Relaxed structures: P4/nmm PrOI(001) on Fd-3m Si(100)

8 cells of PrOI(001) on 9 of Si(100), with [1-10] along [011]; the film is strained by −0.8% and −0.8% in the plane and +2.0% along its normal. The learned potential PET-MAD placed the film on the substrate, for up to three pairs of terminations. DFT then relaxed up to 6 Å on each side of the interface, with the rest of the substrate held and the rest of the film rigid, and the same atoms of each slab alone.

The interface (18 H, 32 I, 32 O, 32 Pr and 153 Si atoms), relaxed in r2SCAN+rVV10:
267
Lattice="11.5209 0 0 0 11.5209 0 0 0 56" pbc="T T F"
H 1.923 1.66 7.41
H 5.763 1.66 7.41
H 9.603 1.66 7.41
H 1.923 5.5 7.41
H 5.763 5.5 7.41
H 9.603 5.5 7.41
H 1.923 9.34 7.41
H 5.763 9.34 7.41
H 9.603 9.34 7.41
H 1.915 3.691 8.56
H 5.755 3.691 8.56
H 9.595 3.691 8.56
H 1.915 7.531 8.56
H 5.755 7.531 8.56
H 9.595 7.531 8.56
H 1.915 11.371 8.56
H 5.755 11.371 8.56
H 9.595 11.371 8.56
Si 1.92 2.223 8.784
Si 5.76 2.223 8.784
Si 9.6 2.223 8.784
Si 1.92 6.063 8.784
Si 5.76 6.063 8.784
Si 9.6 6.063 8.784
Si 1.92 9.904 8.784
Si 5.76 9.904 8.784
Si 9.6 9.904 8.784
Si 3.839 1.896 10.075
Si 7.679 1.896 10.075
Si 11.52 1.896 10.075
Si 3.839 5.736 10.075
Si 7.679 5.736 10.075
Si 11.52 5.736 10.075
Si 3.839 9.576 10.075
Si 7.679 9.576 10.075
Si 11.52 9.576 10.075
Si 0 3.818 11.431
Si 3.841 3.818 11.431
Si 7.681 3.818 11.431
Si 0 7.658 11.431
Si 3.841 7.658 11.431
Si 7.681 7.658 11.431
Si 0 11.498 11.431
Si 3.841 11.498 11.431
Si 7.681 11.498 11.431
Si 1.92 0.002 12.787
Si 5.76 0.002 12.787
Si 9.6 0.002 12.787
Si 1.92 3.842 12.787
Si 5.76 3.842 12.787
Si 9.6 3.842 12.787
Si 1.92 7.683 12.787
Si 5.76 7.683 12.787
Si 9.6 7.683 12.787
Si 1.92 1.92 14.142
Si 5.76 1.92 14.142
Si 9.601 1.92 14.142
Si 1.92 5.76 14.142
Si 5.76 5.76 14.142
Si 9.601 5.76 14.142
Si 1.92 9.601 14.142
Si 5.76 9.601 14.142
Si 9.601 9.601 14.142
Si 0 1.92 15.5
Si 3.84 1.92 15.5
Si 7.681 1.92 15.5
Si 0 5.76 15.5
Si 3.84 5.76 15.5
Si 7.681 5.76 15.5
Si 0 9.601 15.5
Si 3.84 9.601 15.5
Si 7.681 9.601 15.5
Si 0 0 16.857
Si 3.84 0 16.857
Si 7.681 0 16.857
Si 0 3.84 16.857
Si 3.84 3.84 16.857
Si 7.681 3.84 16.857
Si 0 7.681 16.857
Si 3.84 7.681 16.857
Si 7.681 7.681 16.857
Si 1.92 0 18.215
Si 5.76 0 18.215
Si 9.601 0 18.215
Si 1.92 3.84 18.215
Si 5.76 3.84 18.215
Si 9.601 3.84 18.215
Si 1.92 7.681 18.215
Si 5.76 7.681 18.215
Si 9.601 7.681 18.215
Si 1.92 1.92 19.573
Si 5.76 1.92 19.573
Si 9.601 1.92 19.573
Si 1.92 5.76 19.573
Si 5.76 5.76 19.573
Si 9.601 5.76 19.573
Si 1.92 9.601 19.573
Si 5.76 9.601 19.573
Si 9.601 9.601 19.573
Si 0 1.92 20.931
Si 3.84 1.92 20.931
Si 7.681 1.92 20.931
Si 0 5.76 20.931
Si 3.84 5.76 20.931
Si 7.681 5.76 20.931
Si 0 9.601 20.931
Si 3.84 9.601 20.931
Si 7.681 9.601 20.931
Si 0 0 22.288
Si 3.84 0 22.288
Si 7.681 0 22.288
Si 0 3.84 22.288
Si 3.84 3.84 22.288
Si 7.681 3.84 22.288
Si 0 7.681 22.288
Si 3.84 7.681 22.288
Si 7.681 7.681 22.288
Si 1.92 0 23.646
Si 5.76 0 23.646
Si 9.601 0 23.646
Si 1.92 3.84 23.646
Si 5.76 3.84 23.646
Si 9.601 3.84 23.646
Si 1.92 7.681 23.646
Si 5.76 7.681 23.646
Si 9.601 7.681 23.646
Si 1.92 1.92 25.004
Si 5.76 1.92 25.004
Si 9.601 1.92 25.004
Si 1.92 5.76 25.004
Si 5.76 5.76 25.004
Si 9.601 5.76 25.004
Si 1.92 9.601 25.004
Si 5.76 9.601 25.004
Si 9.601 9.601 25.004
Si 3.845 1.92 26.318
Si 3.841 5.723 26.331
Si 7.678 9.544 26.332
Si 3.845 9.643 26.333
Si 7.675 1.909 26.398
Si 11.517 1.924 26.412
Si 7.678 5.798 26.354
Si 11.52 5.756 26.394
Si 0.004 9.594 26.396
Si 3.838 7.683 27.595
Si 3.873 0.052 27.722
Si 3.845 3.794 27.713
Si 7.682 3.903 27.722
Si 7.664 11.424 27.695
Si 0.012 3.852 27.797
Si 0.008 7.679 27.781
Si 7.652 7.676 27.779
Si 11.506 11.503 27.79
Si 5.774 3.818 29.126
Si 1.947 3.885 29.143
Si 2 7.627 29.062
Si 5.659 7.747 29.076
Si 9.538 11.341 29.127
Si 5.769 11.385 29.097
Si 1.923 0.101 29.152
Si 9.607 3.965 29.169
Si 9.587 7.669 29.153
Si 8.743 1.896 29.824
Si 2.888 9.62 29.905
Si 4.795 5.776 30.008
Si 6.504 1.838 30.099
Si 2.947 1.998 30.091
Si 8.815 5.817 30.385
Si 2.468 5.796 30.489
Si 10.258 9.511 30.471
Si 5.182 9.564 30.523
I 8.213 9.251 32.805
I 11.041 0.643 32.937
I 5.364 6.264 32.898
I 10.962 6.251 32.865
I 2.28 9.207 32.92
I 5.23 0.611 33.047
I 2.371 3.361 33.051
I 8.147 3.427 33.086
Pr 2.372 0.549 34.838
Pr 8.143 0.555 34.821
Pr 5.261 3.421 34.846
Pr 11.015 3.429 34.836
Pr 2.369 6.303 34.768
Pr 8.157 6.306 34.807
Pr 5.254 9.202 34.764
Pr 11.009 9.195 34.788
O 0.935 1.988 36.04
O 3.816 1.988 36.048
O 6.7 1.984 36.041
O 9.579 1.984 36.034
O 0.94 4.882 36.004
O 3.816 4.884 35.999
O 6.698 4.883 36.024
O 9.582 4.88 36.033
O 0.936 7.746 35.975
O 3.818 7.748 35.959
O 6.697 7.76 35.968
O 9.58 7.757 35.995
O 0.93 10.619 36.01
O 3.819 10.612 36.008
O 6.7 10.617 35.989
O 9.577 10.626 36
Pr 5.258 0.55 37.201
Pr 11.018 0.55 37.201
Pr 2.377 3.43 37.201
Pr 8.138 3.43 37.201
Pr 5.258 6.31 37.201
Pr 11.018 6.31 37.201
Pr 2.377 9.19 37.201
Pr 8.138 9.19 37.201
I 2.377 0.545 39.091
I 8.138 0.545 39.091
I 5.258 3.426 39.091
I 11.018 3.426 39.091
I 2.377 6.306 39.091
I 8.138 6.306 39.091
I 5.258 9.186 39.091
I 11.018 9.186 39.091
I 5.256 0.546 42.355
I 11.017 0.546 42.355
I 2.376 3.427 42.355
I 8.136 3.427 42.355
I 5.256 6.307 42.355
I 11.017 6.307 42.355
I 2.376 9.187 42.355
I 8.136 9.187 42.355
Pr 2.377 0.548 44.246
Pr 8.137 0.548 44.246
Pr 5.257 3.428 44.246
Pr 11.017 3.428 44.246
Pr 2.377 6.308 44.246
Pr 8.137 6.308 44.246
Pr 5.257 9.188 44.246
Pr 11.017 9.188 44.246
O 0.939 1.988 45.478
O 3.818 1.99 45.475
O 6.7 1.988 45.478
O 9.579 1.99 45.475
O 0.938 4.87 45.475
O 3.82 4.868 45.478
O 6.699 4.87 45.475
O 9.58 4.868 45.478
O 0.939 7.749 45.478
O 6.7 7.749 45.478
O 3.818 7.75 45.475
O 9.579 7.75 45.475
O 0.938 10.63 45.475
O 3.82 10.629 45.478
O 6.699 10.63 45.475
O 9.58 10.629 45.478
Pr 5.26 0.552 46.697
Pr 11.02 0.552 46.697
Pr 2.38 3.432 46.697
Pr 8.14 3.432 46.697
Pr 5.26 6.312 46.697
Pr 11.02 6.312 46.697
Pr 2.38 9.192 46.697
Pr 8.14 9.192 46.697
I 2.379 0.547 48.643
I 8.139 0.547 48.643
I 5.259 3.427 48.643
I 11.02 3.427 48.643
I 2.379 6.308 48.643
I 8.139 6.308 48.643
I 5.259 9.188 48.643
I 11.02 9.188 48.643

The strained slab of P4/nmm PrOI(001) alone (32 I, 32 O and 32 Pr atoms), relaxed in r2SCAN+rVV10:
96
Lattice="11.5209 0 0 0 11.5209 0 0 0 30.24" pbc="T T F"
I 5.271 0.487 7.303
I 11.031 0.487 7.303
I 2.39 3.367 7.303
I 8.151 3.368 7.303
I 5.27 6.248 7.303
I 11.031 6.248 7.302
I 2.39 9.128 7.303
I 8.151 9.128 7.303
Pr 2.39 0.488 9.206
Pr 8.151 0.488 9.206
Pr 5.27 3.368 9.206
Pr 11.031 3.368 9.206
Pr 2.39 6.248 9.206
Pr 8.151 6.248 9.206
Pr 5.271 9.128 9.206
Pr 11.031 9.129 9.206
O 0.95 1.928 10.402
O 3.83 1.928 10.402
O 6.711 1.928 10.402
O 9.591 1.928 10.402
O 0.95 4.808 10.402
O 3.83 4.808 10.402
O 6.711 4.808 10.402
O 9.591 4.808 10.402
O 0.95 7.688 10.402
O 3.83 7.688 10.402
O 6.711 7.688 10.402
O 9.591 7.688 10.402
O 0.95 10.569 10.402
O 3.83 10.569 10.402
O 6.711 10.568 10.402
O 9.591 10.568 10.402
Pr 5.271 0.488 11.598
Pr 11.031 0.488 11.598
Pr 2.39 3.368 11.598
Pr 8.151 3.368 11.598
Pr 5.271 6.249 11.598
Pr 11.031 6.249 11.598
Pr 2.39 9.129 11.598
Pr 8.151 9.129 11.598
I 2.39 0.484 13.488
I 8.151 0.484 13.488
I 5.271 3.364 13.488
I 11.031 3.364 13.488
I 2.39 6.244 13.488
I 8.151 6.244 13.488
I 5.271 9.124 13.488
I 11.031 9.124 13.488
I 5.269 0.485 16.752
I 11.03 0.485 16.752
I 2.389 3.365 16.752
I 8.149 3.365 16.752
I 5.269 6.245 16.752
I 11.03 6.245 16.752
I 2.389 9.125 16.752
I 8.149 9.125 16.752
Pr 2.389 0.486 18.643
Pr 8.15 0.486 18.643
Pr 5.269 3.366 18.643
Pr 11.03 3.366 18.643
Pr 2.389 6.247 18.643
Pr 8.15 6.247 18.643
Pr 5.269 9.127 18.643
Pr 11.03 9.127 18.643
O 0.952 1.927 19.874
O 3.831 1.928 19.872
O 6.713 1.927 19.874
O 9.592 1.928 19.872
O 0.951 4.808 19.872
O 3.832 4.807 19.874
O 6.712 4.808 19.872
O 9.593 4.807 19.874
O 0.952 7.687 19.874
O 3.831 7.689 19.872
O 6.713 7.687 19.874
O 9.592 7.689 19.872
O 0.951 10.569 19.872
O 3.832 10.567 19.874
O 6.712 10.569 19.872
O 9.593 10.567 19.874
Pr 5.273 0.49 21.094
Pr 11.033 0.49 21.094
Pr 2.393 3.37 21.094
Pr 8.153 3.37 21.094
Pr 5.273 6.25 21.094
Pr 11.033 6.25 21.094
Pr 2.393 9.131 21.094
Pr 8.153 9.131 21.094
I 2.392 0.486 23.04
I 8.152 0.486 23.04
I 5.272 3.366 23.04
I 11.032 3.366 23.04
I 2.392 6.246 23.04
I 8.152 6.246 23.04
I 5.272 9.126 23.04
I 11.032 9.126 23.04
